Relaxed point defects in Cu2ZnSnSeTe3 (P1)

Each is one defect in a periodic cell, named by the atoms that it adds and removes. Nearby atoms may have rearranged, and its site needn't be the most stable one. Unless it was free, the lattice is the bulk crystal's, which may come from another functional.

One Se vacancy (Cu12Se5Sn6Te18Zn6, charge -2), loosely relaxed in r2SCAN:
47
Lattice="-3.037 -9.0269 -6.0025 3.0039 -9.0273 6.0186 -12.0418 -0.022 -0.0206" pbc="T T T"
Cu -8.695 -8.701 -5.723
Te -4.377 -7.456 -4.711
Te -7.668 -10.671 -4.591
Te -13.837 -10.62 -4.479
Te -10.365 -7.352 -4.486
Cu -9.043 -12.131 -2.967
Sn -12.086 -8.991 -3.004
Sn -6.084 -8.936 -3.004
Cu -3.002 -6.081 -3.012
Cu -3.149 -12.12 -2.948
Cu -8.907 -6.023 -2.873
Te -4.592 -4.511 -1.656
Se -7.629 -13.487 -1.497
Se -1.584 -7.427 -1.523
Se -1.762 -13.243 -1.406
Te -10.505 -10.67 -1.436
Te -4.545 -10.635 -1.408
Se -7.58 -7.41 -1.448
Te -10.559 -4.674 -1.433
Cu -6.053 -6.03 -0.197
Zn -3.027 -3.037 -0.192
Zn -8.97 -15.097 -0.146
Cu -6.086 -12.257 -0.094
Cu -0.145 -12.106 -0.055
Zn -2.822 -9.029 -0.097
Zn -8.996 -8.922 -0.072
Cu -0.115 -6.172 -0.055
Zn -2.964 -14.765 0.022
Zn -9.356 -3.394 0.469
Te -10.684 -13.678 1.326
Te -7.404 -10.563 1.314
Te -4.575 -7.579 1.266
Te -10.588 -7.551 1.439
Te -1.437 -4.478 1.366
Te -1.418 -10.5 1.497
Te -7.395 -4.612 1.495
Te -4.62 -13.511 1.572
Cu -5.914 -9.101 2.684
Sn -9.141 -11.995 2.988
Cu 0.091 -9.079 2.99
Sn -3.095 -5.99 3.009
Sn -3.462 -11.469 3.326
Sn -9.011 -6.159 3.497
Se 1.403 -10.452 4.531
Te -1.336 -7.528 4.547
Te -6.946 -8.202 4.727
Cu -9.09 -9.172 5.824

One Te vacancy (Cu12Se6Sn6Te17Zn6, charge -2), relaxed in r2SCAN:
47
Lattice="-3.037 -9.0269 -6.0025 3.0039 -9.0273 6.0186 -12.0418 -0.022 -0.0206" pbc="T T T"
Te -7.681 -10.579 -4.584
Te -4.324 -7.478 -4.594
Te -10.492 -7.448 -4.543
Cu -8.623 -6.506 -3.192
Sn -12.557 -9.055 -3.14
Sn -6.042 -8.979 -2.988
Cu -2.94 -6.013 -2.979
Cu -8.95 -12.091 -2.916
Cu -2.864 -12.066 -2.918
Te -10.56 -10.593 -1.559
Se -7.599 -13.41 -1.408
Se -1.584 -13.417 -1.398
Te -4.411 -10.629 -1.424
Se -7.544 -7.526 -1.391
Te -4.464 -4.58 -1.437
Se -1.705 -7.263 -1.323
Cu -12.076 -12.071 -0.113
Zn -8.982 -9.144 -0.062
Cu -6.044 -6.11 -0.12
Zn -2.913 -2.82 -0.13
Zn -2.957 -14.99 -0.03
Zn -8.996 -14.885 0.049
Cu -6.104 -12.063 -0.049
Zn -3.027 -8.826 -0.024
Zn -8.554 -2.642 0.177
Cu -0.433 -6.299 0.346
Te -10.911 -2.142 0.827
Te -1.395 -10.406 1.35
Te -10.615 -7.569 1.363
Te -7.307 -4.487 1.43
Te -4.697 -13.621 1.48
Te -10.658 -13.499 1.476
Te -7.512 -10.602 1.532
Te -4.765 -7.614 1.508
Te -1.446 -4.349 1.514
Sn -3.039 -11.937 3.007
Cu 0.039 -9.034 2.981
Cu -6.125 -9.13 3.074
Sn -9.101 -5.937 3.055
Sn -3.145 -5.943 3.056
Sn -8.866 -12.362 3.479
Se 1.394 -10.438 4.402
Se -4.521 -10.337 4.485
Te -7.486 -7.598 4.636
Te -1.441 -7.619 4.552
Cu 2.883 -9.142 5.826
Cu -3.096 -9.04 5.978

One Zn vacancy (Cu12Se6Sn6Te18Zn5, charge -2), loosely relaxed in r2SCAN:
47
Lattice="-3.037 -9.0269 -6.0025 3.0039 -9.0273 6.0186 -12.0418 -0.022 -0.0206" pbc="T T T"
Te -13.563 -10.729 -4.679
Te -7.715 -10.618 -4.579
Te -4.396 -7.49 -4.583
Te -10.421 -7.466 -4.54
Cu -9.052 -12.194 -3.004
Cu -2.922 -12.044 -2.982
Sn -12.232 -9.011 -3.037
Sn -6.129 -8.971 -2.966
Cu -9.07 -6.052 -2.853
Cu -2.974 -6.089 -2.937
Se -1.58 -13.456 -1.455
Te -10.516 -10.633 -1.477
Se -7.632 -13.451 -1.447
Te -4.475 -10.644 -1.43
Se -7.605 -7.43 -1.434
Se -1.583 -7.398 -1.425
Te -4.502 -4.609 -1.439
Te -10.431 -4.509 -1.295
Cu -6.113 -12.131 -0.055
Cu -0.081 -12.115 -0.097
Zn -9.003 -8.976 -0.052
Cu -12.065 -6.096 -0.139
Zn -2.951 -2.942 -0.054
Zn -8.984 -15.018 -0.046
Zn -2.966 -14.943 -0.022
Zn -2.968 -8.922 -0.038
Cu -6.158 -6.053 -0.013
Cu -0.039 -0.177 0.01
Te -7.536 -4.384 1.332
Te -10.7 -13.637 1.417
Te -7.427 -10.491 1.447
Te -1.372 -10.46 1.407
Te -4.693 -7.58 1.444
Te -1.36 -4.456 1.433
Te -4.676 -13.61 1.494
Te -10.674 -7.601 1.455
Sn -9.008 -5.958 3.016
Sn -3.091 -5.95 3.038
Sn -9.078 -12.072 3.089
Sn -3.122 -11.882 3.082
Cu -5.904 -9.151 3.097
Cu 0.056 -9.113 3.083
Se -4.597 -10.485 4.603
Se 1.443 -10.456 4.565
Te -7.48 -7.695 4.601
Te -1.452 -7.619 4.59
Cu -3.114 -9.113 5.894

One Sn vacancy (Cu12Se6Sn5Te18Zn6, charge -4), relaxed in r2SCAN:
47
Lattice="-3.037 -9.0269 -6.0025 3.0039 -9.0273 6.0186 -12.0418 -0.022 -0.0206" pbc="T T T"
Te -13.687 -10.618 -4.648
Te -10.448 -7.459 -4.63
Te -7.723 -10.618 -4.517
Te -4.328 -7.374 -4.514
Cu -2.944 -12.115 -2.991
Sn -12.108 -9.002 -2.985
Sn -6.084 -8.935 -2.971
Cu -9.027 -12.115 -2.87
Cu -9.065 -6.062 -2.918
Cu -2.85 -5.979 -2.94
Te -10.63 -4.518 -1.635
Se -1.568 -13.436 -1.453
Te -4.447 -10.675 -1.452
Se -7.614 -7.386 -1.486
Se -7.626 -13.457 -1.407
Se -1.556 -7.426 -1.428
Te -4.448 -4.589 -1.383
Te -10.512 -10.631 -1.347
Cu -12.001 -6.081 -0.159
Zn -9.056 -3.119 -0.192
Zn -2.948 -8.972 -0.052
Cu -6.096 -6.11 -0.07
Zn -2.879 -2.763 -0.087
Zn -2.937 -14.965 -0.027
Zn -9.174 -14.914 0.028
Cu -0.044 -12.206 0.022
Cu -6.168 -12.044 -0.04
Zn -8.794 -8.991 0.04
Te -4.688 -13.618 1.42
Te -10.678 -7.633 1.42
Te -7.404 -4.452 1.448
Te -1.371 -4.465 1.379
Te -7.591 -10.65 1.531
Te -1.36 -10.475 1.457
Te -4.694 -7.659 1.454
Te -10.533 -13.453 1.592
Sn -3.09 -11.992 3.045
Cu -6.054 -9.248 2.989
Sn -9.101 -6.014 3.027
Sn -3.103 -5.93 3.029
Cu 0.139 -9.14 3.155
Se 1.506 -10.484 4.542
Se -4.599 -10.479 4.558
Te -7.47 -7.689 4.563
Te -1.446 -7.626 4.572
Cu -3.091 -9.131 5.931
Cu 2.837 -9.1 5.94

One Sn vacancy (Cu12Se6Sn5Te18Zn6, charge -2), relaxed in r2SCAN:
47
Lattice="-3.037 -9.0269 -6.0025 3.0039 -9.0273 6.0186 -12.0418 -0.022 -0.0206" pbc="T T T"
Te -13.723 -10.617 -4.616
Te -10.431 -7.455 -4.609
Te -7.703 -10.621 -4.54
Te -4.322 -7.342 -4.517
Cu -2.968 -12.136 -2.967
Sn -12.107 -9.008 -2.99
Sn -6.08 -8.941 -2.985
Cu -8.999 -12.126 -2.901
Cu -9.073 -6.082 -2.853
Cu -2.825 -5.96 -2.947
Te -10.658 -4.481 -1.657
Se -7.607 -7.42 -1.464
Se -7.624 -13.473 -1.426
Se -1.578 -13.448 -1.443
Te -10.516 -10.666 -1.381
Te -4.472 -10.683 -1.433
Se -1.555 -7.415 -1.445
Te -4.429 -4.586 -1.397
Cu -11.988 -6.087 -0.181
Zn -9.086 -3.111 -0.18
Cu -6.151 -12.101 -0.065
Cu -6.099 -6.091 -0.088
Zn -2.847 -2.789 -0.096
Zn -2.967 -14.974 -0.033
Cu -0.04 -12.203 0.015
Zn -8.832 -9.042 0.023
Zn -2.943 -8.979 -0.049
Zn -9.16 -14.904 0.059
Te -4.715 -7.651 1.439
Te -10.674 -7.637 1.412
Te -1.344 -4.48 1.359
Te -7.405 -4.443 1.425
Te -4.719 -13.635 1.467
Te -7.512 -10.652 1.51
Te -1.357 -10.476 1.452
Te -10.505 -13.383 1.605
Cu -6.078 -9.194 3.012
Sn -9.096 -6.007 3.025
Sn -3.092 -5.957 3.021
Sn -3.101 -11.978 3.053
Cu 0.139 -9.122 3.148
Se 1.511 -10.435 4.543
Se -4.62 -10.471 4.563
Te -7.473 -7.668 4.599
Te -1.452 -7.652 4.576
Cu -3.102 -9.137 5.938
Cu 2.822 -9.08 5.96

One Sn vacancy (Cu12Se6Sn5Te18Zn6, charge -3, atomic moments summing to 0.8 μB), relaxed in r2SCAN:
47
Lattice="-3.037 -9.0269 -6.0025 3.0039 -9.0273 6.0186 -12.0418 -0.022 -0.0206" pbc="T T T"
Te -13.71 -10.62 -4.625
Te -10.437 -7.46 -4.615
Te -7.703 -10.619 -4.533
Te -4.329 -7.353 -4.513
Cu -2.964 -12.131 -2.975
Sn -12.111 -9.002 -2.99
Sn -6.079 -8.933 -2.984
Cu -9.008 -12.121 -2.896
Cu -9.062 -6.08 -2.876
Cu -2.836 -5.964 -2.944
Te -10.64 -4.501 -1.649
Se -7.609 -7.416 -1.467
Se -7.629 -13.469 -1.422
Se -1.576 -13.445 -1.447
Te -10.519 -10.656 -1.371
Te -4.467 -10.678 -1.44
Se -1.559 -7.418 -1.438
Te -4.44 -4.581 -1.391
Cu -11.993 -6.087 -0.175
Zn -9.074 -3.113 -0.186
Cu -6.158 -12.086 -0.058
Cu -6.098 -6.097 -0.082
Zn -2.85 -2.775 -0.096
Zn -2.957 -14.973 -0.031
Cu -0.043 -12.208 0.02
Zn -8.829 -9.03 0.031
Zn -2.946 -8.976 -0.049
Zn -9.162 -14.907 0.051
Te -4.703 -13.632 1.444
Te -10.674 -7.632 1.415
Te -4.704 -7.649 1.444
Te -1.359 -4.481 1.368
Te -7.406 -4.447 1.433
Te -7.53 -10.648 1.517
Te -1.359 -10.477 1.455
Te -10.511 -13.409 1.602
Sn -3.1 -11.982 3.048
Cu -6.072 -9.199 3.008
Sn -9.096 -6.009 3.027
Sn -3.095 -5.942 3.026
Cu 0.139 -9.128 3.148
Se 1.516 -10.455 4.534
Se -4.612 -10.472 4.562
Te -7.475 -7.674 4.592
Te -1.451 -7.641 4.569
Cu -3.096 -9.134 5.935
Cu 2.823 -9.09 5.96

One interstitial Se atom (Cu12Se7Sn6Te18Zn6, charge -2), loosely relaxed in r2SCAN:
49
Lattice="-3.037 -9.0269 -6.0025 3.0039 -9.0273 6.0186 -12.0418 -0.022 -0.0206" pbc="T T T"
Te -13.619 -10.674 -4.55
Te -4.418 -7.478 -4.605
Te -7.655 -10.629 -4.532
Te -10.337 -7.466 -4.496
Cu -2.766 -12.358 -3.007
Cu -8.981 -12.207 -2.975
Sn -12.077 -9.004 -2.973
Cu -2.903 -6.077 -3.048
Sn -6.049 -8.984 -2.924
Cu -9.044 -6.134 -2.747
Te -10.468 -10.729 -1.459
Te -4.424 -10.742 -1.477
Se -1.594 -7.442 -1.529
Te -4.378 -4.607 -1.521
Se -7.602 -13.509 -1.447
Se -7.566 -7.466 -1.415
Se -12.133 -14.952 -1.278
Te -10.509 -4.594 -1.328
Se -1.997 -12.937 -0.806
Cu -5.993 -6.111 -0.199
Zn -8.933 -15.127 -0.072
Cu -6.104 -12.167 -0.082
Zn -8.963 -9.011 -0.083
Zn -2.908 -9.008 -0.107
Cu -0.115 -6.181 -0.088
Zn -8.774 -2.884 -0.107
Zn -2.936 -2.898 -0.075
Cu -12.003 -0.164 -0.019
Zn -3.091 -14.821 0.211
Cu -0.065 -11.832 0.156
Te -10.648 -13.604 1.339
Te -10.66 -7.709 1.348
Te -4.619 -7.618 1.328
Te -7.281 -4.498 1.28
Te -7.399 -10.521 1.394
Te -1.41 -4.493 1.4
Te -1.325 -10.21 1.641
Te -4.839 -13.572 1.683
Sn -9.867 -5.146 2.398
Cu -5.841 -9.185 2.913
Sn -9.11 -12.027 3.047
Sn -3.034 -11.929 3.021
Sn -3.082 -6.008 3.034
Cu 0.181 -8.935 3.268
Se -4.487 -10.347 4.527
Se 1.513 -10.405 4.625
Te -7.271 -7.868 4.6
Te -1.39 -7.513 4.704
Cu -3.007 -9.079 5.978

One interstitial Se atom (Cu12Se7Sn6Te18Zn6, charge -1, atomic moments summing to 0.8 μB), loosely relaxed in r2SCAN:
49
Lattice="-3.037 -9.0269 -6.0025 3.0039 -9.0273 6.0186 -12.0418 -0.022 -0.0206" pbc="T T T"
Te -13.616 -10.686 -4.562
Te -4.417 -7.485 -4.605
Te -7.656 -10.629 -4.546
Te -10.334 -7.465 -4.492
Cu -2.76 -12.364 -3.002
Cu -8.986 -12.19 -2.973
Sn -12.078 -8.998 -2.967
Cu -2.917 -6.091 -3.034
Sn -6.051 -8.995 -2.935
Cu -9.031 -6.126 -2.755
Se -7.615 -13.508 -1.451
Te -4.419 -10.761 -1.503
Se -1.612 -7.46 -1.519
Te -4.387 -4.604 -1.502
Te -10.459 -10.698 -1.442
Se -7.552 -7.463 -1.419
Se -12.102 -14.985 -1.274
Te -10.514 -4.6 -1.327
Se -1.968 -12.947 -0.826
Cu -6.011 -6.096 -0.189
Zn -8.933 -15.116 -0.057
Cu -6.112 -12.161 -0.098
Zn -8.946 -8.988 -0.076
Zn -2.937 -9.022 -0.102
Cu -0.125 -6.198 -0.107
Zn -8.781 -2.881 -0.131
Zn -2.922 -2.893 -0.077
Cu -12.025 -0.186 -0.022
Zn -3.087 -14.829 0.19
Cu -0.05 -11.827 0.155
Te -4.64 -7.604 1.346
Te -7.304 -4.484 1.295
Te -10.652 -13.603 1.365
Te -7.397 -10.512 1.394
Te -10.65 -7.653 1.361
Te -1.401 -4.505 1.387
Te -1.343 -10.231 1.635
Te -4.834 -13.566 1.664
Sn -9.828 -5.154 2.44
Cu -5.852 -9.179 2.923
Sn -9.094 -12.023 3.044
Sn -3.042 -11.93 3.033
Sn -3.076 -6.003 3.04
Cu 0.176 -8.924 3.238
Se -4.485 -10.344 4.525
Se 1.51 -10.408 4.595
Te -7.263 -7.888 4.631
Te -1.394 -7.521 4.696
Cu -3.01 -9.076 5.98

One interstitial Te atom (Cu12Se6Sn6Te19Zn6, charge -2), loosely relaxed in r2SCAN:
49
Lattice="-3.037 -9.0269 -6.0025 3.0039 -9.0273 6.0186 -12.0418 -0.022 -0.0206" pbc="T T T"
Te -10.492 -7.519 -4.564
Te -13.708 -10.65 -4.504
Te -7.601 -10.682 -4.504
Te -4.304 -7.458 -4.44
Cu -8.927 -6.113 -3.057
Cu -8.848 -12.369 -3.009
Cu -3.001 -12.228 -2.957
Sn -12.118 -9.012 -2.873
Sn -6.053 -9.003 -2.94
Cu -3.037 -6.131 -2.681
Te -10.48 -10.765 -1.454
Se -7.629 -7.473 -1.534
Te -10.372 -4.638 -1.516
Se -1.592 -13.515 -1.438
Te -4.462 -10.739 -1.439
Te -6.163 -15.043 -1.252
Se -1.579 -7.473 -1.348
Te -4.51 -4.558 -1.314
Se -8.086 -12.945 -0.809
Cu -12.004 -6.137 -0.214
Zn -2.882 -15.136 -0.051
Cu -0.102 -12.193 -0.054
Zn -8.943 -9.035 -0.106
Cu -6.156 -6.19 -0.106
Zn -8.984 -2.89 -0.058
Zn -2.752 -2.866 -0.103
Zn -2.962 -9.038 -0.037
Cu -6.007 -0.172 0.042
Cu -12.038 -0.068 -0.021
Cu -6.14 -11.839 0.131
Zn -9.156 -14.843 0.236
Te -4.664 -13.632 1.302
Te -4.678 -7.72 1.348
Te -10.652 -7.648 1.327
Te -1.266 -4.503 1.269
Te -1.397 -10.548 1.423
Te -7.465 -4.518 1.391
Te -7.354 -10.229 1.648
Te -10.883 -13.598 1.718
Sn -3.897 -5.116 2.271
Cu 0.219 -9.249 2.895
Sn -9.027 -11.975 3.016
Sn -9.117 -6.041 3.035
Sn -3.158 -12.027 3.064
Cu -5.856 -8.936 3.282
Se 1.58 -10.369 4.536
Se -4.531 -10.399 4.651
Te -1.116 -8.002 4.675
Te -7.431 -7.531 4.711

One interstitial Te atom (Cu12Se6Sn6Te19Zn6, charge -1, atomic moments summing to 0.8 μB), loosely relaxed in r2SCAN:
49
Lattice="-3.037 -9.0269 -6.0025 3.0039 -9.0273 6.0186 -12.0418 -0.022 -0.0206" pbc="T T T"
Te -10.498 -7.521 -4.554
Te -13.711 -10.654 -4.513
Te -7.606 -10.69 -4.523
Te -4.302 -7.458 -4.437
Cu -8.829 -12.388 -3.007
Cu -3.002 -12.219 -2.95
Cu -8.933 -6.123 -3.043
Sn -12.12 -9.027 -2.879
Sn -6.058 -8.997 -2.939
Cu -3.025 -6.124 -2.687
Te -10.467 -10.792 -1.482
Se -7.643 -7.488 -1.522
Te -10.376 -4.635 -1.506
Se -1.598 -13.516 -1.439
Te -4.456 -10.715 -1.425
Se -1.565 -7.468 -1.353
Te -4.507 -4.566 -1.3
Te -6.166 -15.055 -1.242
Se -8.075 -12.956 -0.811
Cu -12.01 -6.127 -0.211
Cu -0.108 -12.18 -0.066
Zn -8.967 -9.05 -0.101
Cu -6.163 -6.202 -0.119
Zn -8.975 -2.889 -0.056
Zn -2.754 -2.853 -0.127
Zn -2.88 -15.127 -0.037
Zn -2.945 -9.02 -0.038
Cu -6.027 -0.175 0.03
Cu -0.002 -0.048 0.006
Cu -6.125 -11.84 0.128
Zn -9.173 -14.856 0.227
Te -4.667 -13.629 1.32
Te -10.668 -7.637 1.342
Te -1.272 -4.483 1.267
Te -1.396 -10.536 1.425
Te -4.663 -7.67 1.36
Te -7.458 -4.53 1.383
Te -7.367 -10.247 1.644
Te -10.889 -13.586 1.707
Sn -3.848 -5.115 2.291
Cu 0.207 -9.239 2.909
Sn -9.037 -11.979 3.027
Sn -9.11 -6.042 3.039
Sn -3.141 -12.034 3.062
Cu -5.857 -8.933 3.257
Se 1.584 -10.362 4.53
Se -4.533 -10.409 4.625
Te -1.12 -8.003 4.695
Te -7.437 -7.549 4.704

One interstitial Cu atom (Cu13Se6Sn6Te18Zn6, charge +1), relaxed in r2SCAN:
49
Lattice="-3.037 -9.0269 -6.0025 3.0039 -9.0273 6.0186 -12.0418 -0.022 -0.0206" pbc="T T T"
Te -13.711 -10.622 -4.569
Te -7.704 -10.623 -4.559
Te -10.402 -7.462 -4.584
Te -4.384 -7.461 -4.574
Cu -2.856 -12.227 -2.965
Sn -12.11 -8.974 -2.986
Sn -6.132 -8.942 -2.991
Cu -8.985 -12.121 -2.919
Cu -8.991 -6.09 -2.933
Cu -2.969 -6.095 -2.928
Te -4.42 -10.653 -1.512
Se -7.592 -7.42 -1.452
Se -1.548 -7.403 -1.455
Se -7.61 -13.46 -1.433
Se -1.536 -13.474 -1.405
Te -10.506 -10.657 -1.427
Te -10.462 -4.658 -1.384
Te -4.453 -4.626 -1.408
Cu -6.126 -12.145 -0.087
Zn -9.03 -8.903 -0.104
Zn -2.859 -8.933 -0.064
Cu -6.116 -6.084 -0.1
Cu -6.085 -0.091 -0.064
Zn -8.987 -15.004 -0.044
Zn -2.954 -14.963 -0.021
Cu -0.072 -12.113 -0.046
Cu -0.075 -6.109 -0.045
Zn -8.95 -2.939 -0.023
Zn -2.945 -2.929 -0.023
Cu -4.955 -10.241 0.987
Te -10.703 -13.653 1.435
Te -7.543 -10.502 1.419
Te -4.639 -7.572 1.4
Te -7.372 -4.465 1.439
Te -1.369 -4.464 1.438
Te -4.671 -13.601 1.465
Te -1.349 -10.472 1.46
Te -10.695 -7.614 1.455
Cu -5.942 -9.163 3.01
Sn -9.069 -5.995 3.031
Sn -9.142 -12.073 3.119
Sn -3.07 -11.969 3.084
Cu 0.076 -9.113 3.115
Sn -3.04 -5.967 3.095
Se -4.577 -10.442 4.587
Se 1.445 -10.446 4.603
Te -7.439 -7.685 4.56
Te -1.429 -7.65 4.625
Cu 2.952 -9.108 5.947

One interstitial Zn atom (Cu12Se6Sn6Te18Zn7, charge +1, atomic moments summing to 0.7 μB), relaxed in r2SCAN:
49
Lattice="-3.037 -9.0269 -6.0025 3.0039 -9.0273 6.0186 -12.0418 -0.022 -0.0206" pbc="T T T"
Te -13.68 -10.648 -4.627
Te -7.673 -10.614 -4.627
Te -4.369 -7.474 -4.604
Te -10.391 -7.443 -4.635
Sn -12.099 -8.974 -3.061
Cu -2.91 -12.154 -2.989
Cu -9.015 -12.079 -3.034
Sn -6.098 -8.977 -3.021
Cu -8.98 -6.127 -2.926
Cu -3.051 -6.084 -2.916
Te -4.532 -10.754 -1.507
Te -10.517 -10.631 -1.493
Se -7.552 -7.458 -1.467
Se -1.616 -7.467 -1.528
Se -1.577 -13.431 -1.434
Te -10.545 -4.716 -1.412
Te -4.502 -4.624 -1.398
Se -7.929 -13.118 -1.144
Zn -2.988 -9.09 -0.254
Zn -2.938 -14.979 -0.054
Cu -12.067 -12.152 -0.128
Zn -8.878 -9.059 -0.136
Cu -6.021 -6.211 -0.058
Zn -8.953 -3.033 -0.069
Zn -2.911 -2.94 -0.097
Cu -6.121 -12.069 0.042
Cu -0.172 -6.231 -0.011
Zn -9.079 -14.916 0.069
Te -4.674 -13.642 1.444
Te -1.386 -10.499 1.372
Te -10.555 -7.643 1.404
Te -4.451 -7.616 1.436
Te -7.331 -4.529 1.39
Te -1.39 -4.479 1.443
Te -10.77 -13.589 1.543
Te -7.347 -10.39 1.54
Zn -1.501 -7.516 1.739
Cu 0.089 -9.12 3.017
Sn -9.077 -11.981 3.052
Sn -3.105 -11.995 3.054
Cu -5.846 -9.019 3.103
Sn -9.045 -5.937 3.072
Sn -3.355 -5.619 3.31
Te -1.468 -7.604 4.53
Se -4.592 -10.479 4.562
Se 1.453 -10.414 4.556
Te -7.417 -7.61 4.599
Cu -9.063 -9.127 5.889
Cu -3.097 -9.133 5.888

One interstitial Sn atom (Cu12Se6Sn7Te18Zn6, charge +2), relaxed in r2SCAN:
49
Lattice="-3.037 -9.0269 -6.0025 3.0039 -9.0273 6.0186 -12.0418 -0.022 -0.0206" pbc="T T T"
Te -13.719 -10.639 -4.601
Te -7.688 -10.606 -4.582
Te -10.382 -7.471 -4.602
Te -4.365 -7.46 -4.588
Sn -12.104 -8.987 -3.052
Cu -9.029 -12.079 -2.977
Sn -6.109 -8.936 -3.021
Cu -8.961 -6.119 -2.966
Cu -2.938 -12.092 -2.931
Cu -3.017 -6.073 -2.915
Te -4.568 -10.703 -1.48
Te -10.53 -10.646 -1.453
Se -7.587 -7.436 -1.476
Se -1.568 -7.442 -1.52
Te -10.442 -4.605 -1.479
Se -1.602 -13.42 -1.433
Te -4.492 -4.638 -1.386
Se -7.767 -13.312 -1.32
Zn -8.864 -9.072 -0.176
Zn -3.074 -9.071 -0.184
Cu -12.044 -12.229 -0.135
Cu -6.11 -6.151 -0.079
Cu -12.006 -6.062 -0.128
Zn -2.969 -2.898 -0.094
Cu -6.104 -0.129 -0.08
Zn -9.018 -14.984 0.035
Zn -2.915 -14.948 -0.006
Cu -6.134 -12.119 -0.02
Zn -8.948 -2.947 -0.047
Te -4.682 -13.636 1.424
Te -1.394 -10.641 1.409
Te -10.441 -7.605 1.429
Te -7.358 -4.462 1.4
Te -10.709 -13.639 1.5
Te -7.378 -10.464 1.465
Te -4.727 -7.614 1.475
Sn -1.366 -7.581 1.531
Te -1.398 -4.367 1.464
Sn -9.105 -11.974 3.03
Sn -3.152 -12.035 3.104
Cu 0.114 -9.158 3.08
Cu -5.984 -9.1 3.117
Sn -9.001 -5.881 3.121
Sn -3.292 -5.771 3.163
Se -4.597 -10.442 4.57
Se 1.464 -10.423 4.59
Te -7.458 -7.634 4.625
Te -1.532 -7.566 4.655
Cu 2.955 -9.102 5.949

One interstitial Sn atom (Cu12Se6Sn7Te18Zn6, charge +1, atomic moments summing to 0.7 μB), relaxed in r2SCAN:
49
Lattice="-3.037 -9.0269 -6.0025 3.0039 -9.0273 6.0186 -12.0418 -0.022 -0.0206" pbc="T T T"
Te -13.694 -10.639 -4.616
Te -7.676 -10.637 -4.594
Te -10.383 -7.477 -4.634
Te -4.356 -7.472 -4.574
Sn -12.109 -8.971 -3.062
Cu -9.043 -12.078 -2.998
Cu -2.9 -12.114 -2.954
Sn -6.1 -8.972 -3.024
Cu -8.933 -6.141 -3.005
Cu -3.034 -6.103 -2.866
Te -4.544 -10.743 -1.499
Te -10.547 -10.638 -1.471
Se -7.583 -7.46 -1.496
Se -1.571 -7.464 -1.502
Te -10.409 -4.631 -1.516
Se -1.586 -13.443 -1.436
Te -4.505 -4.645 -1.369
Se -7.948 -13.162 -1.148
Zn -8.866 -9.083 -0.173
Zn -3.1 -9.073 -0.168
Cu -12 -6.089 -0.172
Cu -12.062 -12.214 -0.118
Cu -6.111 -6.183 -0.08
Zn -8.94 -2.964 -0.067
Zn -2.93 -2.912 -0.111
Cu -6.098 -0.151 -0.088
Zn -2.914 -15 -0.043
Cu -6.14 -12.088 0.009
Zn -9.065 -14.953 0.086
Te -4.66 -13.648 1.388
Te -1.407 -10.604 1.399
Te -10.456 -7.609 1.397
Te -7.353 -4.48 1.389
Te -1.319 -4.358 1.377
Te -7.366 -10.42 1.508
Te -4.688 -7.613 1.472
Te -10.766 -13.633 1.555
Sn -1.454 -7.476 1.599
Sn -9.086 -11.983 3.028
Cu 0.126 -9.159 3.031
Sn -3.133 -12.044 3.075
Cu -5.955 -9.069 3.142
Sn -9.009 -5.911 3.094
Sn -3.352 -5.604 3.296
Se -4.582 -10.461 4.557
Se 1.476 -10.42 4.558
Te -7.448 -7.62 4.641
Te -1.469 -7.649 4.645
Cu 2.958 -9.106 5.94

Se in place of one Cu atom (Cu11Se7Sn6Te18Zn6, charge +1), loosely relaxed in r2SCAN:
48
Lattice="-3.037 -9.0269 -6.0025 3.0039 -9.0273 6.0186 -12.0418 -0.022 -0.0206" pbc="T T T"
Te -10.512 -7.574 -4.788
Te -13.709 -10.59 -4.578
Te -7.732 -10.6 -4.572
Te -4.399 -7.426 -4.549
Se -8.383 -6.658 -3.344
Cu -9.051 -12.073 -2.951
Sn -6.098 -8.987 -2.983
Cu -2.932 -12.114 -2.943
Sn -12.173 -8.95 -2.918
Cu -2.964 -6.074 -2.916
Se -7.656 -13.397 -1.488
Se -1.538 -13.44 -1.471
Te -10.594 -4.596 -1.465
Te -4.442 -10.683 -1.441
Te -10.519 -10.625 -1.409
Se -1.62 -7.397 -1.401
Te -4.451 -4.616 -1.395
Se -7.335 -7.66 -1.093
Cu -6.22 -12.011 -0.156
Zn -2.895 -14.986 -0.122
Zn -9.048 -14.85 -0.085
Cu -0.092 -12.103 -0.06
Cu -0.125 -6.053 -0.075
Zn -9.054 -2.998 -0.071
Zn -2.989 -8.968 -0.026
Zn -2.95 -2.885 -0.024
Cu -0.101 -0.06 -0.034
Zn -9.07 -9.01 0.085
Cu -5.982 -6.043 0.062
Te -4.642 -13.496 1.225
Te -1.407 -10.491 1.441
Te -10.749 -7.568 1.445
Te -7.42 -4.433 1.422
Te -1.372 -4.415 1.429
Te -10.716 -13.588 1.469
Te -7.444 -10.482 1.499
Te -4.63 -7.609 1.529
Sn -9.074 -5.991 3.021
Sn -3.09 -11.984 3.084
Sn -9.186 -11.931 3.127
Cu -5.989 -9.115 3.105
Cu -0.006 -9.075 3.06
Sn -3.064 -5.909 3.059
Se -4.643 -10.505 4.553
Se 1.368 -10.34 4.603
Te -7.482 -7.65 4.622
Te -1.48 -7.616 4.588
Cu -3.089 -9.21 5.828
